Relaxed point defects in LaBiO4 (C2/c)

Each is one defect in a periodic cell, named by the atoms that it adds and removes. Nearby atoms may have rearranged, and its site needn't be the most stable one. Unless it was free, the lattice is the bulk crystal's, which may come from another functional.

One interstitial Br atom (Bi10BrLa10O40, charge -1), loosely relaxed in r2SCAN:
61
Lattice="-3.0086 -5.7873 8.2869 -3.0086 5.7873 8.2869 -7.7866 -5.7873 -4.1609" pbc="T T T"
O -8.438 -5.511 -1.034
O -4.352 -2.482 -0.736
O -6.813 -3.397 0.415
O -6.545 -6.164 0.861
Bi -8.318 -4.714 0.929
La -4.476 -4.195 0.904
O -2.773 -0.304 0.926
O -9.723 -3.276 1.341
O -4.698 -2.229 2.504
O -8.46 -8.26 2.7
O -8.455 -5.485 2.944
Bi -10.009 -6.908 3.028
O -4.488 0.432 2.985
Br -6.228 -4.409 3.086
La -9.944 -1.601 3.103
La -2.523 -1.599 3.07
Bi -6.236 -0.988 3.084
O -7.768 -2.237 3.659
O -10.163 -3.319 4.825
O -2.749 -3.275 4.833
O -9.887 -6.131 5.081
O -6.078 -0.278 5.081
Bi -4.151 -4.717 5.245
O -2.371 -0.304 5.157
Bi -7.903 1.123 5.174
La -4.186 1.622 5.171
O -5.924 -6.168 5.315
La -7.994 -4.196 5.268
O -9.698 -0.309 5.251
O -9.402 -9.098 5.487
O -5.658 -3.397 5.758
O -8.117 -2.487 6.913
O -4.37 3.282 6.921
O -11.483 -5.469 7.141
O -7.793 0.303 7.125
La -9.594 -7.378 7.216
O -4.026 -5.51 7.209
La -5.88 -1.591 7.248
Bi -9.628 -1.135 7.197
Bi -5.849 -6.919 7.268
O -7.675 -5.481 7.336
O -3.987 0.321 7.316
O -11.109 -2.506 7.542
O -3.664 -2.503 7.604
O -6.075 -3.308 8.976
Bi -7.577 -4.66 9.284
La -11.294 -4.168 9.288
La -3.847 -4.189 9.312
Bi -3.846 1.061 9.31
O -9.406 -6.061 9.378
O -5.592 -0.339 9.378
O -9.054 -3.285 9.623
O -5.312 2.471 9.633
O -4.026 -2.509 11.027
La -9.244 -1.634 11.376
Bi -5.469 -1.125 11.431
O -10.993 -5.359 11.474
O -7.016 0.302 11.514
O -7.022 -2.473 11.76
O -9.435 -3.289 13.121
O -5.326 -0.305 13.464

One interstitial Br atom (Bi10BrLa10O40, charge +1), loosely relaxed in r2SCAN:
61
Lattice="-3.0086 -5.7873 8.2869 -3.0086 5.7873 8.2869 -7.7866 -5.7873 -4.1609" pbc="T T T"
O -8.397 -5.531 -1.022
O -4.343 -2.5 -0.814
O -6.825 -3.402 0.459
La -4.488 -4.162 0.848
O -6.531 -6.142 0.913
Bi -8.307 -4.755 0.948
O -2.752 -0.242 0.924
O -9.715 -3.321 1.373
O -4.642 -2.088 2.311
O -8.504 -8.291 2.717
O -8.348 -5.515 2.986
Bi -6.136 -0.862 2.997
O -4.444 0.519 2.969
Bi -9.989 -6.892 3.066
La -9.925 -1.672 3.079
La -2.489 -1.582 3.06
Br -6.14 -4.027 3.205
O -7.43 -2.602 3.335
O -10.109 -3.327 4.798
O -2.8 -3.305 4.774
O -6.103 -0.358 5.04
O -9.892 -6.125 5.106
O -2.344 -0.321 5.208
Bi -7.931 1.069 5.166
La -4.183 1.627 5.186
Bi -4.17 -4.73 5.323
O -9.643 -0.394 5.251
O -5.938 -6.177 5.354
La -8.007 -4.301 5.375
O -9.404 -9.137 5.506
O -5.698 -3.476 5.913
O -8.111 -2.523 6.944
O -4.346 3.291 6.906
O -11.578 -5.444 7.133
O -7.78 0.272 7.123
La -9.619 -7.407 7.235
O -3.948 -5.565 7.242
Bi -9.603 -1.146 7.236
Bi -5.835 -6.931 7.312
La -5.87 -1.584 7.263
O -3.987 0.324 7.347
O -7.677 -5.517 7.376
O -11.09 -2.522 7.543
O -3.651 -2.483 7.606
O -6.06 -3.228 9.032
O -9.416 -5.966 9.33
Bi -7.567 -4.571 9.259
La -11.32 -4.156 9.289
La -3.845 -4.184 9.326
Bi -3.84 1.107 9.312
O -5.693 -0.278 9.43
O -5.302 2.519 9.579
O -9.082 -3.249 9.652
O -4.057 -2.466 11.017
La -9.302 -1.621 11.41
Bi -5.527 -1.106 11.368
O -11.044 -5.553 11.466
O -7.418 0.407 11.533
O -7.048 -2.402 11.78
O -9.445 -3.387 13.039
O -5.443 -0.335 13.358

One interstitial Br atom (Bi10BrLa10O40, charge +3), loosely relaxed in r2SCAN:
61
Lattice="-3.0086 -5.7873 8.2869 -3.0086 5.7873 8.2869 -7.7866 -5.7873 -4.1609" pbc="T T T"
O -8.343 -5.487 -0.975
O -4.367 -2.476 -0.677
O -6.415 -6.144 0.934
O -6.933 -3.364 0.858
O -2.685 -0.275 0.907
Bi -8.259 -5.022 1.034
Br -8.263 -1.902 1.034
La -4.541 -4.151 1.054
O -9.59 -3.373 1.221
O -8.436 -8.228 2.702
O -4.779 -2.493 2.806
O -4.498 0.285 2.927
O -8.161 -5.496 3.041
Bi -9.958 -6.927 3.135
La -2.518 -1.629 3.075
La -10.019 -1.55 3.347
Bi -6.217 -1.097 3.262
O -7.739 -2.382 3.755
O -2.691 -3.424 4.785
O -10.16 -3.264 4.93
O -9.82 -6.052 5.05
Bi -4.299 -4.591 5.201
La -7.941 -4.176 5.238
O -6.01 -0.213 5.156
Bi -7.86 1.157 5.207
La -4.186 1.636 5.171
O -6.044 -6.07 5.319
O -2.312 -0.364 5.29
O -9.706 -0.265 5.302
O -9.357 -9.046 5.423
O -5.734 -3.231 5.538
O -4.364 3.306 6.914
La -9.502 -7.332 7.007
O -8.07 -2.492 6.99
O -4.012 -5.484 7.073
O -11.571 -5.431 7.077
Bi -9.564 -1.138 7.218
O -7.84 0.361 7.16
Bi -5.87 -6.919 7.256
La -5.862 -1.525 7.253
O -3.889 0.362 7.346
O -7.72 -5.476 7.442
O -3.662 -2.493 7.53
O -11.086 -2.433 7.658
O -5.992 -3.223 8.974
Bi -7.432 -4.577 9.311
La -11.266 -4.181 9.316
La -3.79 -4.176 9.274
Bi -3.876 1.156 9.298
O -9.71 -6.426 9.438
O -5.73 -0.213 9.351
O -5.358 2.533 9.637
O -9.048 -3.425 9.729
O -3.993 -2.381 10.758
Bi -5.523 -1.1 11.243
La -9.213 -1.63 11.438
O -10.959 -5.429 11.555
O -7.237 0.286 11.579
O -6.955 -2.501 11.699
O -9.385 -3.254 13.165
O -5.062 -0.633 13.352

One interstitial Br atom (Bi10BrLa10O40, charge +5), loosely relaxed in r2SCAN:
61
Lattice="-3.0086 -5.7873 8.2869 -3.0086 5.7873 8.2869 -7.7866 -5.7873 -4.1609" pbc="T T T"
O -8.435 -5.565 -1.033
O -4.37 -2.459 -0.721
O -7.023 -3.533 0.613
O -6.405 -6.244 0.852
Br -8.293 -2.238 0.95
O -2.735 -0.284 0.853
Bi -8.277 -5.273 0.978
La -4.558 -4.172 0.979
O -9.535 -3.472 1.316
O -8.467 -8.237 2.65
O -4.874 -2.484 2.708
O -7.883 -2.359 2.915
O -4.464 0.343 2.884
O -8.153 -5.551 2.991
La -2.582 -1.672 3.01
Bi -10.013 -6.993 3.121
Bi -6.205 -0.961 3.061
La -10.196 -1.437 3.311
O -2.729 -3.435 4.78
O -10.181 -3.247 4.824
O -9.848 -6.032 4.994
O -6.106 -0.273 5.043
La -7.982 -4.159 5.063
La -4.244 1.609 5.138
O -6.066 -6.041 5.236
Bi -4.393 -4.512 5.169
Bi -7.919 1.17 5.164
O -2.383 -0.425 5.271
O -9.764 -0.227 5.261
O -9.418 -9.015 5.402
O -5.85 -3.147 5.378
O -8.084 -2.497 6.776
O -4.415 3.335 6.823
La -9.384 -7.232 6.959
O -11.61 -5.435 7.032
O -4.109 -5.395 7.059
Bi -9.592 -1.201 7.122
O -7.874 0.34 7.102
Bi -5.9 -6.875 7.185
La -5.918 -1.527 7.213
O -11.721 -8.184 7.285
O -7.666 -5.39 7.292
O -3.934 0.338 7.3
O -11.122 -2.466 7.589
O -3.743 -2.501 7.605
O -5.993 -3.205 9.002
Bi -7.457 -4.583 9.229
Bi -3.892 1.157 9.24
O -9.599 -6.335 9.3
La -11.277 -4.23 9.272
La -3.845 -4.159 9.331
O -5.712 -0.282 9.358
O -9.047 -3.398 9.64
O -5.391 2.507 9.563
Bi -5.582 -0.982 11.327
La -9.212 -1.666 11.394
O -11.004 -5.423 11.508
O -7.274 0.347 11.554
O -6.922 -2.465 11.734
O -9.419 -3.272 13.129
O -5.003 -0.729 13.409

One interstitial Br atom (Bi10BrLa10O40, atomic moments summing to 0.9 μB), loosely relaxed in r2SCAN:
61
Lattice="-3.0086 -5.7873 8.2869 -3.0086 5.7873 8.2869 -7.7866 -5.7873 -4.1609" pbc="T T T"
O -8.384 -5.529 -1.021
O -4.34 -2.501 -0.81
O -6.802 -3.391 0.473
O -6.522 -6.135 0.917
Bi -8.304 -4.724 0.937
La -4.468 -4.163 0.859
O -2.758 -0.226 0.946
O -9.729 -3.29 1.322
O -4.643 -2.085 2.282
O -8.506 -8.277 2.682
O -8.361 -5.481 2.962
Bi -6.171 -0.904 2.987
O -4.479 0.496 2.974
Bi -9.985 -6.88 3.05
La -9.921 -1.663 3.075
La -2.503 -1.572 3.062
Br -6.115 -4.058 3.217
O -4.527 -5.352 3.265
O -7.506 -2.566 3.343
O -2.825 -3.294 4.747
O -10.105 -3.332 4.793
O -6.11 -0.38 5.037
O -9.846 -6.143 5.076
O -2.342 -0.306 5.19
Bi -7.929 1.048 5.165
La -4.202 1.619 5.18
O -9.641 -0.406 5.26
O -5.945 -6.185 5.378
Bi -4.154 -4.743 5.353
La -8.006 -4.295 5.369
O -9.39 -9.148 5.492
O -5.689 -3.492 5.939
O -11.763 -8.334 6.852
O -4.348 3.285 6.91
O -8.101 -2.522 6.95
O -11.447 -5.426 7.116
O -7.775 0.27 7.13
La -9.614 -7.398 7.216
Bi -9.599 -1.151 7.249
Bi -5.831 -6.933 7.336
O -3.973 -5.579 7.281
La -5.859 -1.577 7.272
O -3.95 0.328 7.336
O -7.666 -5.501 7.391
O -11.099 -2.508 7.54
O -3.643 -2.488 7.592
O -6.063 -3.206 9.07
O -9.435 -5.973 9.33
Bi -7.574 -4.563 9.277
La -11.333 -4.172 9.261
La -3.829 -4.187 9.327
Bi -3.841 1.106 9.322
O -5.659 -0.214 9.37
O -9.097 -3.242 9.628
O -5.289 2.554 9.578
La -9.302 -1.628 11.422
Bi -5.516 -1.199 11.362
O -11.051 -5.531 11.461
O -7.14 -2.482 11.798
O -9.461 -3.393 13.055
O -5.437 -0.276 13.423

One interstitial Br atom (Bi10BrLa10O40, charge +2, atomic moments summing to 0.9 μB), loosely relaxed in r2SCAN:
61
Lattice="-3.0086 -5.7873 8.2869 -3.0086 5.7873 8.2869 -7.7866 -5.7873 -4.1609" pbc="T T T"
O -8.416 -5.552 -1.04
O -4.332 -2.501 -0.782
O -6.791 -3.416 0.414
La -4.477 -4.214 0.801
O -6.536 -6.145 0.89
Bi -8.307 -4.729 0.903
O -2.785 -0.31 0.932
O -9.723 -3.293 1.317
O -8.491 -8.252 2.684
O -4.753 -2.274 2.652
O -8.262 -5.444 2.965
Bi -6.211 -0.823 3.048
O -4.419 0.415 2.97
Bi -9.97 -6.872 3.072
Br -6.185 -3.983 3.149
La -9.931 -1.66 3.071
La -2.473 -1.606 3.086
O -4.611 -5.217 3.226
O -7.521 -2.511 3.293
O -10.118 -3.301 4.813
O -2.769 -3.322 4.783
O -9.859 -6.099 5.08
O -6.133 -0.333 5.066
O -9.634 -0.379 5.249
O -2.324 -0.303 5.23
Bi -7.929 1.095 5.178
La -4.185 1.627 5.189
O -5.937 -6.152 5.342
Bi -4.176 -4.707 5.323
La -8.006 -4.259 5.384
O -9.394 -9.106 5.478
O -5.693 -3.422 5.838
O -11.784 -8.329 6.867
O -4.349 3.282 6.907
O -8.105 -2.521 6.972
O -11.527 -5.49 7.128
O -7.769 0.266 7.117
La -9.578 -7.403 7.209
O -3.96 -5.562 7.228
Bi -9.607 -1.153 7.22
Bi -5.833 -6.933 7.288
La -5.861 -1.591 7.28
O -7.672 -5.507 7.367
O -3.993 0.334 7.367
O -11.088 -2.535 7.537
O -3.637 -2.467 7.611
O -6.032 -3.268 9.031
Bi -7.543 -4.607 9.267
La -11.308 -4.163 9.276
La -3.814 -4.215 9.299
Bi -3.833 1.122 9.326
O -9.366 -6.041 9.351
O -5.709 -0.296 9.484
O -5.325 2.495 9.615
O -9.068 -3.307 9.683
La -9.296 -1.621 11.391
Bi -5.443 -1.188 11.363
O -11.075 -5.486 11.463
O -7.048 -2.365 11.764
O -9.434 -3.373 13.038
O -5.495 -0.327 13.302

One interstitial Br atom (Bi10BrLa10O40, charge +4, atomic moments summing to 0.9 μB), loosely relaxed in r2SCAN:
61
Lattice="-3.0086 -5.7873 8.2869 -3.0086 5.7873 8.2869 -7.7866 -5.7873 -4.1609" pbc="T T T"
O -8.35 -5.51 -0.98
O -4.354 -2.463 -0.671
O -6.94 -3.408 0.789
O -6.408 -6.17 0.933
O -2.674 -0.253 0.903
Bi -8.258 -5.08 1.032
La -4.538 -4.157 1.044
Br -8.256 -1.996 1.032
O -9.576 -3.411 1.275
O -8.443 -8.239 2.709
O -4.79 -2.487 2.788
O -4.485 0.302 2.916
O -8.161 -5.513 3.042
Bi -9.966 -6.94 3.137
La -2.515 -1.635 3.064
Bi -6.188 -1.058 3.232
La -10.084 -1.518 3.363
O -7.752 -2.404 3.561
O -2.695 -3.418 4.799
O -10.16 -3.261 4.909
O -9.829 -6.049 5.048
O -6.019 -0.228 5.145
Bi -4.328 -4.545 5.203
La -7.959 -4.174 5.206
Bi -7.859 1.156 5.214
La -4.193 1.631 5.18
O -6.056 -6.041 5.323
O -2.323 -0.383 5.291
O -9.697 -0.259 5.304
O -9.359 -9.045 5.439
O -5.777 -3.182 5.487
O -8.058 -2.49 6.941
O -4.374 3.323 6.902
La -9.435 -7.305 6.99
O -11.593 -5.437 7.079
O -4.023 -5.446 7.07
Bi -9.559 -1.153 7.215
O -7.835 0.356 7.162
Bi -5.869 -6.895 7.256
La -5.867 -1.511 7.257
O -3.897 0.358 7.347
O -7.708 -5.442 7.44
O -3.679 -2.487 7.579
O -11.081 -2.448 7.645
O -5.955 -3.184 9.025
Bi -7.408 -4.544 9.31
La -11.264 -4.195 9.316
La -3.775 -4.176 9.3
Bi -3.875 1.157 9.296
O -9.753 -6.465 9.408
O -5.723 -0.228 9.368
O -5.357 2.532 9.623
O -9.04 -3.419 9.717
O -3.983 -2.406 10.96
Bi -5.549 -1.057 11.282
La -9.219 -1.635 11.449
O -10.934 -5.436 11.554
O -7.247 0.306 11.597
O -6.946 -2.486 11.725
O -9.387 -3.255 13.176
O -4.997 -0.673 13.387
